Relaxed structures from a DFT study of CoCp2 adsorbed on a free monolayer of MoS2

They can include metastable forms and reference structures, such as a clean host or a free molecule. Learned potentials proposed many of the starting structures, and made any amorphous part.

A slab (C10CoH10Mo16S32, net moment 1 μB), relaxed in r2SCAN+rVV10 with the first atom held:
69
Lattice="12.6927 0 0 -6.3464 10.9922 0 0 0 24" pbc="T T F"
S 1.587 0.916 5
S 4.761 0.915 5.001
S 7.935 0.916 5
S 11.107 0.916 4.999
S 0 3.665 5
S 3.174 3.664 5
S 6.348 3.664 5
S 9.522 3.665 5
S -1.585 6.411 5
S 1.588 6.412 5
S 4.76 6.412 5.001
S 7.934 6.411 5
S -3.172 9.159 5
S 0.001 9.159 5
S 3.174 9.159 5
S 6.346 9.159 4.999
Mo -0.001 1.833 6.553
Mo 3.173 1.832 6.554
Mo 6.348 1.832 6.553
Mo 9.522 1.833 6.553
Mo -1.585 4.58 6.555
Mo 1.586 4.581 6.553
Mo 4.761 4.581 6.554
Mo 7.936 4.581 6.554
Mo -3.172 7.326 6.554
Mo 0.001 7.326 6.554
Mo 3.174 7.327 6.555
Mo 6.347 7.327 6.554
Mo -4.761 10.075 6.552
Mo -1.586 10.075 6.554
Mo 1.589 10.075 6.553
Mo 4.76 10.076 6.554
S 1.583 0.913 8.103
S 4.762 0.916 8.106
S 7.937 0.917 8.104
S 11.107 0.916 8.107
S 0.001 3.664 8.108
S 3.173 3.667 8.105
S 6.35 3.665 8.105
S 9.522 3.664 8.108
S -1.585 6.412 8.108
S 1.587 6.411 8.108
S 4.761 6.412 8.108
S 7.934 6.411 8.107
S -3.176 9.158 8.104
S 0.004 9.157 8.105
S 3.174 9.16 8.108
S 6.346 9.159 8.107
H 2.878 1.685 10.439
H -1.836 9.89 10.458
H 6.811 0.278 10.644
H 5.173 3.066 10.673
C 3.329 2 11.367
C -1.33 10.147 11.377
C 4.553 2.736 11.493
C -0.105 10.885 11.476
Co 4.72 0.906 12.411
C 2.835 1.736 12.667
C -1.774 9.848 12.686
C 6.556 0.045 12.849
H 1.946 1.174 12.907
C 4.814 2.927 12.872
H -2.683 9.328 12.946
H 7.401 0.578 13.254
H 5.676 3.418 13.295
C 3.78 2.262 13.601
C -0.85 10.443 13.6
H 3.715 2.187 14.675
H -0.929 10.429 14.677

A slab (C10CoH10Mo16S32, net moment 1 μB), relaxed in r2SCAN+rVV10 with the first atom held:
69
Lattice="12.6927 0 0 -6.3464 10.9922 0 0 0 24" pbc="T T F"
S 1.587 0.916 5
S 4.764 0.916 5
S 7.935 0.92 5
S 11.109 0.92 5
S 0.001 3.666 5.001
S 3.176 3.664 4.996
S 6.351 3.666 5
S 9.522 3.667 5.003
S -1.586 6.414 5.002
S 1.587 6.415 4.998
S 4.764 6.415 4.997
S 7.937 6.414 5.002
S -3.171 9.162 5.003
S 0 9.163 5
S 3.176 9.165 4.997
S 6.351 9.163 5
Mo 4.762 4.581 6.55
Mo 3.175 7.332 6.549
Mo 0.003 1.834 6.555
Mo 3.175 1.831 6.55
Mo 6.348 1.834 6.555
Mo 9.522 1.835 6.555
Mo -1.584 4.583 6.557
Mo 1.589 4.581 6.55
Mo 7.935 4.583 6.556
Mo -3.171 7.331 6.557
Mo 0 7.331 6.553
Mo 6.35 7.331 6.553
Mo -4.757 10.079 6.556
Mo -1.585 10.079 6.556
Mo 1.588 10.08 6.551
Mo 4.763 10.08 6.551
S 1.59 0.918 8.108
S 4.761 0.918 8.108
S 7.935 0.918 8.108
S 11.109 0.918 8.108
S 0.004 3.666 8.109
S 3.176 3.661 8.097
S 6.347 3.666 8.108
S 9.522 3.666 8.109
S -1.583 6.415 8.11
S 1.589 6.415 8.101
S 4.762 6.415 8.101
S 7.934 6.415 8.11
S -3.171 9.163 8.11
S 0.004 9.163 8.108
S 3.176 9.167 8.099
S 6.348 9.163 8.108
H 1.923 4.789 10.588
H 4.612 4.761 10.556
H 1.936 8.007 10.621
H 4.624 8.048 10.616
C 3.994 4.718 11.439
C 2.561 4.74 11.457
C 2.564 8.035 11.499
C 3.997 8.063 11.494
Co 3.281 6.375 12.455
C 2.127 4.68 12.809
C 4.444 4.697 12.778
C 4.434 8.045 12.838
C 2.118 8.054 12.847
H 1.104 4.697 13.149
H 5.472 4.718 13.104
H 1.091 8.024 13.177
H 5.459 8.017 13.173
C 3.289 4.71 13.629
C 3.272 8.005 13.677
H 3.303 4.725 14.708
H 3.276 7.959 14.755

A slab (C10CoH10Mo16S32, net moment 1 μB), relaxed in r2SCAN+rVV10 with the first atom held:
69
Lattice="12.6927 0 0 -6.3464 10.9922 0 0 0 24" pbc="T T F"
S 1.587 0.916 5
S 4.763 0.915 4.999
S 7.937 0.914 5.002
S 11.106 0.916 5.002
S 0.001 3.664 5.005
S 3.175 3.664 5.003
S 6.349 3.664 5.002
S 9.521 3.663 5.005
S -1.584 6.409 5.005
S 1.587 6.41 5.005
S 4.76 6.409 5.003
S 7.935 6.408 5.002
S -3.171 9.157 5
S 0.003 9.157 5.003
S 3.173 9.158 5.003
S 6.346 9.157 4.999
Mo 0 1.832 6.555
Mo 3.175 1.831 6.553
Mo 6.351 1.832 6.553
Mo 9.521 1.831 6.559
Mo -1.586 4.578 6.56
Mo 1.587 4.578 6.559
Mo 4.762 4.578 6.558
Mo 7.934 4.578 6.559
Mo -3.172 7.325 6.556
Mo 0.001 7.326 6.559
Mo 3.174 7.326 6.558
Mo 6.347 7.324 6.554
Mo -4.76 10.074 6.552
Mo -1.584 10.075 6.553
Mo 1.588 10.075 6.557
Mo 4.759 10.075 6.554
S 1.588 0.914 8.104
S 4.766 0.916 8.1
S 7.934 0.915 8.111
S 11.108 0.913 8.11
S 0.002 3.661 8.112
S 3.176 3.661 8.111
S 6.348 3.661 8.111
S 9.52 3.662 8.113
S -1.586 6.411 8.112
S 1.589 6.41 8.112
S 4.762 6.41 8.11
S 7.934 6.411 8.111
S -3.172 9.159 8.104
S 0.001 9.16 8.111
S 3.175 9.159 8.11
S 6.345 9.156 8.101
H 3.126 1.532 10.552
H -4.699 8.585 10.631
H -1.894 10.184 10.604
H -6.065 10.901 10.606
C 3.468 1.023 11.44
C -5.039 9.122 11.504
C -5.771 10.354 11.49
C -2.175 10.765 11.469
Co -3.961 10.58 12.457
C 3.26 1.437 12.775
C -1.919 10.427 12.823
C -5.99 10.747 12.829
C -4.838 8.736 12.855
H 2.727 2.32 13.091
H -0.134 0.658 13.156
H -4.302 7.863 13.194
H -1.425 9.535 13.173
C 3.815 0.434 13.634
C -5.375 9.769 13.676
H 3.787 0.444 14.713
H -5.341 9.802 14.754
